Relaxed structures: amorphous SiO2/HfO2 with an oxide layer of 50% Ge and 50% Sn

Each slab has the added oxide between SiO2 below and HfO2 above. Learned potentials melted, quenched and relaxed it. DFT then relaxed only its middle, for up to 12 steps.

A slab (Ge4Hf24O112Si24Sn4), relaxed in r2SCAN:
168
Lattice="10.5 0 0 0 10.5 0 0 0 29" pbc="T T F"
O 7.251 0.693 5.239
O 4.544 0.043 5.323
O 0.292 7.362 5.27
O 1.915 9.595 5.395
O 9.718 9.804 5.355
O 3.735 7.748 5.465
O 5.562 2.706 5.713
O 0.119 4.393 5.688
Si 0.486 8.895 5.84
Si 3.477 9.357 5.845
Si 5.759 1.071 5.876
Si 8.717 0.44 5.971
O 9.642 1.796 5.97
O 4.323 5.068 5.97
Si 0.344 5.976 6.167
Si 3.5 6.407 6.426
Si 5.507 4.121 6.585
O 1.92 6.02 6.644
Si 10.071 3.192 6.682
O 6.832 5.11 6.717
O 9.479 6.137 7.096
O 8.721 3.647 7.447
O 8.28 10.356 7.443
O 5.866 0.78 7.473
O 0.529 8.757 7.474
O 3.595 9.379 7.474
Si 8.234 5.179 7.584
O 0.654 3.058 7.898
O 4.152 6.838 7.853
O 6.113 8.684 7.859
O 5.189 3.599 8.093
Si 6.819 10.139 8.126
Si 4.563 8.34 8.278
O 0.574 0.648 8.47
Si 0.458 9.596 8.846
Si 1.057 2.061 9.099
O 7.799 5.63 9.055
Si 4.613 3.639 9.578
O 9.673 9.004 9.647
O 6.872 10.381 9.692
O 2.486 1.574 9.785
O 4.267 8.373 9.842
O 3.29 4.277 9.943
O 1.624 9.605 10.035
O 0.249 2.705 10.325
O 5.694 2.925 10.533
Si 7.968 5.642 10.655
O 8.51 1.586 10.848
Si 2.313 0.344 10.888
O 8.828 4.323 11.044
Si 7.503 0.331 11.092
O 8.711 6.992 11.113
Si 9.444 2.845 11.222
Si 9.307 8.492 11.154
O 6.479 5.675 11.296
Si 3.896 8.562 11.4
O 3.656 10.179 11.518
O 8.224 9.552 11.736
O 6.31 0.842 12.046
O 1.47 0.972 12.147
Si 5.905 2.41 12.091
O 2.643 7.807 12.083
O 5.147 7.821 12.141
O 0.059 8.511 12.121
Si 5.44 6.245 12.409
O 4.173 5.25 12.495
O 4.511 2.618 12.84
O 10.011 2.674 12.789
O 7.15 3.19 12.764
O 2.099 3.455 13.066
Ge 1.264 7.814 13.138
Si 1.12 2.16 13.22
Si 3.65 3.919 13.323
O 0.969 6.079 13.421
O 6.156 6.24 13.887
O 8.666 5.481 13.958
Sn 8.326 3.226 14.337
O 8.657 8.308 14.413
Ge 10.361 5.502 14.624
Ge 7.691 6.892 14.581
O 1.151 8.691 14.6
O 1.11 1.613 14.728
O 3.998 4.22 14.852
O 10.16 3.824 15.164
O 8.644 1.499 15.385
O 6.535 9.567 15.412
O 3.334 9.906 15.459
O 6.856 3.528 15.616
O 10.253 6.537 15.945
Sn 8.483 9.73 15.921
Hf 5.331 5.165 15.997
O 4.156 7.047 16.041
O 7.01 6.631 16.149
Ge 1.703 9.548 16.073
Sn 4.889 8.934 16.203
O 10.475 10.318 16.327
Sn 0.104 2.021 16.451
Hf 7.172 2.175 17.285
O 1.748 8.16 17.296
O 5.173 2.426 17.517
O 8.714 8.327 17.509
O 2.026 0.1 17.632
O 8.001 0.31 17.6
O 1.689 2.682 17.621
O 9.116 2.911 17.614
O 4.055 4.928 17.565
O 6.478 4.866 17.696
Hf 10.483 7.082 17.819
O 4.889 10.245 17.767
Hf 3.526 1.429 18.122
Hf 3.325 6.788 18.099
O 5.338 7.642 18.126
O 1.47 5.795 18.335
Hf 7.249 6.762 18.262
O 9.094 5.824 18.548
O 7.03 2.862 19.23
Hf 5.252 4.139 19.226
Hf 1.892 4.065 19.288
Hf 8.661 9.722 19.341
Hf 8.675 4.044 19.384
O 0.011 8.299 19.429
Hf 1.641 9.546 19.39
O 3.564 2.912 19.513
O 3.306 8.287 19.489
Hf 5.333 9.264 19.493
O 7.203 8.246 19.642
O 3.436 0.326 19.842
O 10.429 0.295 19.817
O 0.05 3.727 19.781
O 3.581 5.532 19.846
O 6.896 0.182 19.906
O 6.903 5.485 19.916
O 1.723 4.388 21.5
O 5.222 4.386 21.498
O 8.719 4.388 21.501
O 1.724 9.638 21.497
O 5.221 9.634 21.499
O 8.72 9.637 21.496
O 1.723 1.664 21.693
O 5.221 1.661 21.693
O 8.721 1.664 21.692
O 1.721 6.913 21.691
O 5.221 6.91 21.693
O 8.721 6.912 21.692
Hf 3.471 0.547 21.984
Hf 6.971 0.547 21.983
Hf 10.471 0.55 21.98
Hf 3.47 5.796 21.981
Hf 6.97 5.796 21.984
Hf 10.47 5.798 21.984
Hf 1.723 3.133 23.084
Hf 5.222 3.132 23.082
Hf 8.721 3.132 23.083
Hf 1.722 8.383 23.08
Hf 5.222 8.38 23.082
Hf 8.721 8.383 23.08
O 10.47 9.676 23.449
O 3.471 1.983 23.51
O 6.972 1.983 23.509
O 10.471 1.985 23.508
O 3.472 4.424 23.455
O 6.969 4.423 23.456
O 10.471 4.426 23.456
O 3.47 7.232 23.506
O 6.971 7.233 23.509
O 10.471 7.236 23.508
O 3.471 9.674 23.456
O 6.972 9.674 23.455

A slab (Ge4Hf24O112Si24Sn4), relaxed in r2SCAN:
168
Lattice="10.5 0 0 0 10.5 0 0 0 29" pbc="T T F"
O 6.674 5.241 5.111
O 9.338 4.465 5.252
O 8.583 6.984 5.34
O 5.724 2.921 5.355
O 5.652 0.36 5.485
O 0.932 2.723 5.628
O 3.814 4.537 5.566
O 0.122 8.522 5.583
O 7.84 9.416 5.579
Si 8.158 5.497 5.741
O 5.369 8.294 5.731
O 1.144 0.239 5.826
Si 5.435 4.437 5.81
O 3.397 1.702 5.918
O 3.029 6.829 5.947
Si 9.041 8.372 5.997
Si 5.002 1.686 6.101
Si 6.322 9.556 6.145
Si 0.051 3.935 6.205
Si 1.845 1.586 6.328
O 1.177 5.092 6.428
Si 1.333 9.261 6.429
Si 2.759 5.348 6.529
O 2.973 9.179 6.472
Si 4.019 7.942 6.563
O 5.596 4.886 7.372
O 8.157 5.403 7.368
O 5.412 1.902 7.646
O 9.838 3.473 7.6
O 8.956 8.503 7.619
O 6.14 9.698 7.763
O 1.737 1.59 7.948
O 4.577 7.365 7.999
O 0.969 8.95 7.986
O 3.217 5.222 8.111
Si 8.679 4.283 8.418
Si 4.744 5.787 8.425
Si 9.995 9.21 8.631
O 9.903 0.354 8.681
O 7.448 3.324 8.877
Si 6.168 2.329 9.001
Si 0.779 1.144 9.17
Si 5.841 9.953 9.341
O 4.209 9.881 9.453
O 6.49 0.908 9.705
O 9.179 5.042 9.753
O 5.078 3.087 9.911
O 5.156 5.674 9.963
O 1.739 0.244 10.106
O 0.324 2.379 10.11
O 9.99 8.511 10.06
O 2.183 8.223 10.379
Si 2.912 9.673 10.403
O 6.508 8.99 10.483
Si 5.072 4.343 10.908
Si 0.705 7.972 11.018
O 0.507 6.372 11.124
Si 9.723 5.406 11.239
Si 0.355 2.633 11.7
O 3.713 4.291 11.784
O 6.335 4.343 11.909
O 3.408 9.868 11.912
O 10.166 4.049 11.989
Si 6.655 8.904 12.122
O 8.669 6.158 12.225
O 4.321 1.804 12.428
O 1.816 2.559 12.357
O 0.57 8.785 12.401
O 9.989 1.486 12.475
O 5.98 7.506 12.626
Si 3.307 3.04 12.739
O 8.178 8.968 12.656
O 5.846 10.15 12.811
Si 4.346 0.245 12.859
Sn 6.901 5.84 13
Sn 9.705 8.538 13.786
Ge 10.024 1.289 14.186
O 3.688 0.121 14.329
O 3.369 3.454 14.293
O 0.106 6.94 14.441
O 8.471 0.566 14.553
O 0.605 10.441 14.648
O 6.732 5.347 14.848
O 5.817 1.913 14.963
O 0.006 2.746 14.98
Ge 2.299 10.404 15.348
Ge 7.245 1.223 15.631
O 8.936 8.328 15.755
Sn 4.22 2.69 15.873
O 2.429 8.867 16.076
O 2.615 1.414 16.277
Hf 10.289 6.62 16.319
O 8.066 2.583 16.428
Ge 10.093 3.649 16.404
O 8.959 5.017 16.374
O 0.992 4.788 16.49
O 4.595 4.517 16.721
Hf 6.79 4.774 16.741
O 7.057 0.132 17.006
O 1.354 6.952 17.611
Sn 8.157 8.876 17.578
O 4.717 2.186 17.793
Hf 2.652 5.222 17.778
O 6.609 6.297 17.875
O 10.079 2.901 17.99
O 9.329 7.28 18.021
O 1.488 10.333 18.044
O 3.887 6.868 18.132
Hf 2.685 8.586 18.083
O 4.082 10.105 18.171
O 9.265 10.416 18.21
O 2.341 3.298 18.323
Hf 2.839 1.32 18.451
Hf 8.281 1.759 18.47
O 7.088 3.595 18.524
O 6.693 8.678 18.949
Hf 5.422 6.819 19.419
Hf 5.468 3.05 19.518
O 1.66 5.298 19.548
Hf 0.138 6.862 19.624
Hf 5.471 10.182 19.605
O 6.739 1.298 19.655
Hf 0.645 3.439 19.707
O 1.502 8.474 19.723
Hf 0.248 10.249 19.655
O 1.47 1.512 19.943
O 4.686 4.936 19.885
O 4.2 1.438 20.108
O 9.474 1.64 20.095
O 9.717 5.008 20.09
O 4.388 8.472 20.127
O 9.534 8.563 20.189
O 0.235 3.265 21.739
O 5.484 3.251 21.732
O 5.492 6.747 21.74
O 0.243 6.771 21.749
O 5.49 10.248 21.737
O 0.242 10.257 21.742
O 2.955 3.254 21.925
O 8.207 3.261 21.932
O 2.962 6.757 21.937
O 8.213 6.76 21.944
O 2.961 10.255 21.934
O 8.211 10.255 21.938
Hf 4.071 1.505 22.214
Hf 9.321 1.51 22.219
Hf 4.075 5.004 22.215
Hf 9.325 5.01 22.228
Hf 4.077 8.505 22.221
Hf 9.329 8.51 22.233
Hf 1.487 3.258 23.322
Hf 6.733 3.254 23.32
Hf 1.493 6.76 23.332
Hf 6.738 6.752 23.329
Hf 1.488 10.258 23.327
Hf 6.737 10.253 23.325
O 0.187 1.517 23.693
O 2.631 1.509 23.744
O 5.436 1.505 23.691
O 7.878 1.506 23.744
O 0.194 5.014 23.702
O 2.637 5.004 23.743
O 5.44 4.997 23.694
O 0.193 8.518 23.713
O 2.636 8.51 23.749
O 5.441 8.501 23.698
O 7.883 5.002 23.753
O 7.883 8.506 23.755

A slab (Ge4Hf24O112Si24Sn4), relaxed in r2SCAN:
168
Lattice="10.5 0 0 0 10.5 0 0 0 29" pbc="T T F"
O 9.456 5.36 5.174
O 6.75 5.894 5.196
O 4.896 7.964 5.17
O 4.37 0.25 5.471
O 0.571 7.324 5.471
O 1.628 4.806 5.557
O 4.18 5.397 5.628
O 2.514 9.02 5.572
Si 5.356 6.507 5.789
O 6.089 2.103 5.937
O 3.513 2.834 5.916
Si 0.357 5.767 5.91
Si 4.083 9.208 5.895
O 0.042 10.028 5.925
Si 8.049 5.33 6.001
Si 1.043 8.726 6.131
Si 3.06 4.377 6.229
Si 4.574 1.642 6.289
O 7.927 3.803 6.51
O 8.487 1.21 6.706
Si 7.349 2.369 6.918
Si 9.803 0.37 7.129
O 8.207 6.273 7.322
O 5.62 6.753 7.372
O 0.142 5.611 7.531
O 4.476 9.098 7.475
O 1.114 8.47 7.723
O 0.369 1.413 7.833
O 4.504 1.344 7.893
O 2.906 4.525 7.853
Si 4.758 7.742 8.309
O 9.441 9.755 8.257
Si 9.351 6.058 8.435
O 6.78 2.412 8.454
O 3.315 7.041 8.476
Si 0.017 8.71 8.881
Si 5.372 1.947 9.119
Si 2.807 5.636 9.106
Si 0.53 1.938 9.332
O 9.742 2.867 9.299
O 9.684 7.356 9.363
O 8.708 5.095 9.568
O 5.666 8.106 9.571
O 1.939 2.572 9.93
O 1.377 6.013 9.904
O 4.984 3.244 9.952
O 5.305 0.695 10.114
O 0.866 8.652 10.284
Si 9.005 3.736 10.435
O 3.751 5.348 10.356
O 0.54 0.794 10.529
Si 0.562 7.115 10.76
O 7.481 9.799 10.853
Si 6.315 8.659 10.965
O 7.84 2.818 11.058
Si 4.608 4.233 11.16
Si 1.829 1.561 11.277
O 10.191 4.181 11.447
Si 4.721 0.364 11.613
O 3.122 0.685 11.643
O 6.995 7.353 11.639
O 5.027 9.277 11.777
Sn 7.584 1.003 11.912
O 5.837 4.993 11.88
O 3.729 3.443 12.234
O 10.459 6.925 12.181
O 5.709 1.214 12.572
O 1.239 2.303 12.6
Si 6.555 6.209 12.692
Si 0.178 3.595 12.878
O 8.942 0.712 13.208
O 7.85 5.612 13.487
O 9.363 3.255 13.64
O 1.208 4.573 13.637
O 2.821 7.248 13.594
O 5.575 6.944 13.739
Hf 2.862 3.518 14.016
Sn 9.788 6.851 14.103
O 8.423 8.254 14.327
Ge 4.137 6.489 14.545
O 2.458 9.657 14.824
Sn 8.823 1.835 14.932
O 4.051 4.812 14.861
Si 2.237 8.08 14.909
O 2.739 1.944 15.076
Ge 7.867 4.945 15.295
O 0.772 7.498 15.276
O 10.26 10.101 15.271
O 9.561 5.405 15.405
O 7.583 0.364 15.546
O 7.434 3.255 15.471
Ge 8.625 9.447 15.628
Sn 1.421 0.624 15.686
O 3.451 7.414 15.924
O 0.01 2.153 15.991
O 6.919 6.107 16.124
O 8.617 8.604 17.205
O 1.457 0.622 17.669
O 5.618 0.642 17.774
O 8.737 3.338 17.841
O 1.712 5.997 17.831
O 5.282 8.442 17.765
O 1.764 8.511 17.751
O 8.773 0.862 17.916
O 5.103 5.98 17.901
Hf 6.913 7.168 17.906
O 1.978 3.09 18.043
O 4.997 3.096 18.005
O 8.851 6.194 18.013
Hf 0.114 7.249 18.06
Hf 3.527 7.388 18.131
Hf 6.974 2.054 18.153
Hf 10.439 2.175 18.158
Ge 3.505 2.439 18.669
Hf 5.378 9.902 19.233
Hf 1.705 9.926 19.276
Hf 5.248 4.737 19.417
Hf 8.715 4.721 19.359
Hf 1.755 4.766 19.42
O 7.141 8.789 19.401
O 10.394 8.828 19.359
Hf 8.73 9.988 19.36
O 6.953 3.592 19.541
O 3.514 8.94 19.51
O 3.458 0.956 19.621
O 0.013 3.676 19.565
O 6.954 6.108 19.737
O 0.065 0.893 19.812
O 7.052 0.89 19.848
O 0.135 6.195 19.837
O 3.446 6.195 19.829
O 3.503 3.678 19.957
O 1.763 5.026 21.475
O 5.27 5.027 21.477
O 8.764 5.024 21.479
O 1.763 10.276 21.475
O 5.273 10.276 21.476
O 8.764 10.274 21.479
O 1.762 2.3 21.668
O 5.265 2.301 21.669
O 8.762 2.299 21.675
O 8.765 7.55 21.673
O 1.765 7.551 21.667
O 5.267 7.551 21.671
Hf 0.012 1.185 21.961
Hf 3.515 1.187 21.959
Hf 7.014 1.184 21.964
Hf 0.014 6.435 21.96
Hf 3.516 6.437 21.959
Hf 7.016 6.434 21.962
Hf 1.764 3.771 23.057
Hf 5.265 3.77 23.059
Hf 8.764 3.77 23.062
Hf 1.766 9.021 23.057
Hf 5.268 9.021 23.059
Hf 8.767 9.02 23.062
O 0.013 5.063 23.433
O 3.514 5.063 23.428
O 7.014 5.061 23.436
O 0.015 10.313 23.434
O 3.516 10.313 23.427
O 7.015 10.311 23.438
O 0.015 2.622 23.486
O 3.513 2.623 23.483
O 7.012 2.62 23.489
O 0.018 7.872 23.485
O 3.516 7.873 23.484
O 7.016 7.87 23.488

A slab (Ge4Hf24O112Si24Sn4), relaxed in r2SCAN:
168
Lattice="10.5 0 0 0 10.5 0 0 0 29" pbc="T T F"
O 3.771 7.743 5.13
O 9.585 5.311 5.234
O 9.933 0.17 5.409
O 9.465 2.635 5.357
O 1.26 6.575 5.407
O 5.697 9.625 5.411
O 1.648 9.165 5.508
O 7.476 1.032 5.771
Si 2.315 7.725 5.827
O 9.752 8.157 5.787
O 6.062 6.858 5.902
Si 5.131 8.196 5.917
Si 10.224 6.617 5.972
Si 9.016 1.282 6.125
O 4.958 1.707 6.108
Si 0.182 9.459 6.124
Si 6.038 0.501 6.234
Si 9.757 3.975 6.162
O 5.662 4.224 6.476
O 0.708 3.971 6.879
Si 4.71 3.021 7.046
O 3.136 3.356 7.074
Si 5.891 5.716 7.076
O 8.655 4.036 7.351
O 2.402 7.455 7.437
O 9.818 6.382 7.544
O 4.741 8.423 7.488
O 9.345 1.273 7.745
O 0.458 9.829 7.7
O 6.136 0.165 7.794
Si 1.774 3.389 7.944
O 4.539 5.926 7.967
O 7.151 5.95 8.065
Si 8.667 5.42 8.184
Si 3.788 7.325 8.244
O 1.317 1.88 8.375
Si 0.189 0.711 8.534
O 5.104 2.772 8.59
O 2.027 4.492 9.117
Si 6.1 10.266 9.354
O 9.143 5.135 9.683
O 3.194 7.134 9.722
O 4.594 9.705 9.754
O 10.257 0.574 10.045
Si 2.369 5.758 10.114
O 7.356 9.512 10.085
O 6.34 1.187 10.2
Si 5.09 2.29 10.186
O 0.93 6.282 10.624
O 3.813 1.363 10.709
Si 9.988 5.62 10.973
Si 3.572 10.253 10.961
O 1.931 10.15 11.119
O 3.415 5.151 11.184
O 5.383 3.316 11.338
Si 0.509 0.409 11.482
Sn 7.863 0.148 11.698
O 9.095 6.795 11.668
O 10.334 4.28 11.817
O 0.835 1.844 12.123
O 7.367 4.793 12.15
O 6.157 7.364 12.189
O 4.074 9.306 12.201
O 9.735 10.22 12.263
Ge 7.622 6.426 12.547
Si 0.694 3.318 12.797
Si 3.275 5.064 12.771
Si 5.377 8.596 12.9
O 6.415 9.874 12.874
O 7.432 1.662 12.969
O 2.209 3.873 13.018
Sn 6.349 3.433 13.105
O 2.799 6.537 13.265
O 4.594 4.688 13.705
O 10.495 3.292 14.228
O 8.062 6.667 14.21
O 0.275 6.803 14.25
O 5.147 2.274 14.369
O 5.072 8.307 14.456
Hf 6.384 0.595 14.706
O 7.403 3.919 14.827
Ge 1.932 6.691 14.783
O 7.946 9.924 14.952
Si 9.405 6.615 15.104
Sn 4.019 3.662 15.459
O 2.281 5.136 15.56
O 2.513 8.06 15.673
O 2.491 2.514 15.763
Sn 0.816 3.597 15.999
O 9.633 5.328 16.081
O 9.202 7.845 16.114
Ge 8.056 3.119 16.206
Si 8.691 9.36 16.243
O 5.297 10.333 16.217
O 6.989 1.685 16.325
Hf 4.293 8.582 16.276
O 9.981 10.237 16.586
O 9.662 2.532 16.676
O 4.945 4.39 17.061
O 7.616 9.385 17.518
O 4.958 7.281 17.65
O 7.718 4.087 17.697
O 0.815 4.406 17.825
O 1.363 1.85 18.044
O 0.687 7.137 17.969
Hf 6.254 0.541 18.106
O 4.312 1.646 18.056
Hf 6.199 5.595 18.146
O 7.89 6.698 18.124
Hf 9.791 5.787 18.162
O 3.757 9.62 18.174
Hf 10.091 0.681 18.277
Ge 2.77 0.702 18.512
O 8.082 1.328 18.507
O 1.388 10.087 18.86
Hf 7.907 8.322 19.416
O 9.545 9.508 19.398
Hf 1.036 3.333 19.531
Hf 4.53 8.214 19.538
Hf 0.831 8.256 19.525
O 6.158 9.539 19.528
Hf 8.017 3.038 19.569
Hf 4.448 3.114 19.56
O 2.827 4.191 19.678
O 6.123 4.314 19.652
O 9.63 4.366 19.662
O 6.148 1.787 19.941
O 9.895 1.907 20.018
O 6.109 6.959 19.957
O 9.637 7.048 20.022
O 2.72 7.459 19.997
O 2.84 1.605 20.073
O 0.958 2.966 21.66
O 4.463 2.965 21.654
O 7.962 2.966 21.657
O 0.963 8.217 21.67
O 4.465 8.218 21.67
O 7.966 8.22 21.671
O 0.962 0.439 21.857
O 4.462 0.438 21.856
O 7.962 0.439 21.864
O 0.964 5.691 21.858
O 4.464 5.691 21.853
O 7.963 5.693 21.858
Hf 2.712 1.555 22.14
Hf 6.212 1.554 22.142
Hf 9.711 1.557 22.146
Hf 6.213 6.809 22.15
Hf 2.714 6.808 22.151
Hf 9.714 6.809 22.152
Hf 0.962 4.22 23.244
Hf 4.462 4.218 23.238
Hf 7.961 4.218 23.242
Hf 0.962 9.473 23.253
Hf 4.462 9.472 23.253
Hf 7.962 9.471 23.256
O 2.713 2.926 23.609
O 6.211 2.924 23.611
O 9.709 2.926 23.617
O 2.712 8.179 23.624
O 6.214 8.176 23.626
O 9.715 8.178 23.627
O 2.712 0.122 23.674
O 6.209 0.119 23.678
O 9.713 0.121 23.678
O 2.714 5.367 23.671
O 6.21 5.365 23.671
O 9.712 5.366 23.672

A slab (Ge4Hf24O112Si24Sn4), relaxed in r2SCAN:
168
Lattice="10.5 0 0 0 10.5 0 0 0 29" pbc="T T F"
O 0.125 0.099 5.044
O 0.422 7.996 5.101
O 8.546 9.056 5.348
O 2.744 9.601 5.251
O 8.246 1.367 5.468
Si 1.164 9.407 5.51
O 8.871 6.288 5.611
O 7.656 3.997 5.652
Si 9.131 0.048 5.75
Si 9.46 7.758 5.831
O 4.395 0.877 6.2
O 6.388 6.367 6.188
O 4.925 8.612 6.265
Si 7.702 5.45 6.387
Si 3.871 9.848 6.436
Si 7.792 2.586 6.458
O 3.899 6.18 6.908
Si 5.206 7.167 6.949
O 3.931 3.467 7.012
O 6.352 2.299 7.111
O 1.158 9.436 7.121
Si 4.771 2.083 7.244
O 9.299 10.493 7.38
O 9.624 7.905 7.467
O 8.867 2.793 7.669
Si 3.706 4.853 7.844
Si 10.282 9.322 7.928
O 7.91 5.144 7.992
O 3.472 9.816 8.023
O 2.251 5.004 8.543
O 5.641 7.363 8.514
O 4.45 1.598 8.757
Si 8.786 3.986 8.78
O 4.729 4.998 9.112
O 10.206 4.615 9.246
Si 3.544 0.336 9.265
O 0.148 9.383 9.485
O 2.121 0.902 9.7
Si 5.284 6.398 9.732
Si 1.244 4.723 9.776
O 7.954 3.351 10.045
O 8.377 10.126 10.283
O 10.292 1.42 10.4
O 1.681 3.311 10.368
O 6.569 6.088 10.63
O 4.239 7.29 10.618
O 3.971 10.021 10.579
Si 9.936 10.345 10.558
Si 1.325 1.82 10.744
O 1.45 5.715 11.059
O 6.213 9.008 11.094
Si 4.639 8.74 11.257
O 6.684 1.181 11.369
Si 7.349 2.685 11.403
Si 7.27 10.148 11.451
O 6.186 3.684 12.012
O 10.389 9.981 12.065
Ge 6.565 5.386 12.21
O 1.643 1.627 12.32
O 8.503 2.597 12.538
O 8.257 5.531 12.561
Si 1.682 5.585 12.678
O 4.311 8.623 12.834
O 7.991 9.623 12.822
O 2.025 4.072 13.139
O 2.868 6.511 13.237
O 5.493 6.201 13.29
O 0.335 6.099 13.413
Si 9.496 9.89 13.418
Si 2.25 2.527 13.524
Si 4.261 7.206 13.635
O 3.769 2.045 13.72
Ge 9.284 5.601 13.938
O 10.289 8.73 14.258
Sn 8.075 2.468 14.448
O 9.299 0.609 14.48
O 6.756 0.814 14.551
O 9.497 3.983 14.664
O 1.459 2.237 14.973
Sn 5.1 1.739 15.13
O 8.394 6.475 15.126
O 4.393 7.561 15.206
O 6.358 3.386 15.282
O 4.014 10.384 15.711
Si 0.058 8.812 15.864
O 1.205 9.866 16.232
Hf 7.837 0.282 16.335
Hf 0.137 3.349 16.27
O 8.767 2.138 16.386
O 1.305 4.85 16.404
Ge 4.616 8.834 16.364
O 9.006 9.057 16.415
Hf 2.396 0.975 16.454
O 3.9 2.588 16.561
O 0.283 7.342 16.612
O 6.286 9.206 16.842
O 6.125 1.336 17.024
Sn 8.805 6.856 16.985
O 0.863 1.872 17.504
Sn 5.684 3.162 17.597
O 6.938 6.826 17.676
O 9.65 4.952 17.773
O 3.756 8.255 17.758
Hf 1.053 5.826 18.154
O 7.922 0.114 18.352
O 2.914 0.688 18.406
O 7.242 4.201 18.427
O 4.837 4.938 18.484
O 1.966 4.239 18.833
O 8.903 7.892 18.79
Hf 6.867 8.777 18.851
Ge 6.376 5.774 19.015
O 1.456 7.683 19.15
Hf 1.173 1.244 19.402
O 4.901 2.56 19.452
O 5.243 9.723 19.63
O 10.106 2.455 19.713
O 5.567 7.26 19.675
Hf 3.564 7.99 19.731
Hf 8.94 4.242 19.8
O 10.47 10.192 19.845
Hf 3.526 4.187 19.927
Hf 4.161 0.769 20.013
Hf 8.693 0.822 20.019
O 10.321 5.892 20.004
Hf 10.262 7.952 20.181
O 7.58 5.725 20.384
O 3.044 6.092 20.441
O 2.539 2.333 20.509
O 7.767 2.561 20.508
O 2.696 9.708 20.505
O 7.83 9.522 20.56
O 3.833 0.796 22.102
O 9.086 0.797 22.113
O 3.834 4.303 22.107
O 9.085 4.3 22.114
O 3.833 7.796 22.104
O 9.086 7.794 22.113
O 1.307 0.796 22.299
O 6.558 0.797 22.303
O 1.304 4.3 22.294
O 6.559 4.298 22.304
O 1.303 7.793 22.3
O 6.557 7.798 22.306
Hf 2.423 2.549 22.581
Hf 7.676 2.547 22.594
Hf 2.424 6.047 22.586
Hf 7.676 6.049 22.597
Hf 2.421 9.545 22.583
Hf 7.674 9.548 22.596
Hf 5.084 0.796 23.688
Hf 10.341 0.795 23.694
Hf 5.088 4.298 23.691
Hf 10.342 4.296 23.695
Hf 5.083 7.797 23.692
Hf 10.339 7.794 23.698
O 0.988 2.549 24.111
O 3.791 2.548 24.056
O 6.232 2.547 24.115
O 9.045 2.547 24.068
O 0.988 6.042 24.118
O 6.231 6.046 24.119
O 3.789 6.056 24.065
O 9.043 6.053 24.074
O 0.989 9.544 24.117
O 3.79 9.549 24.056
O 6.232 9.548 24.119
O 9.046 9.549 24.067
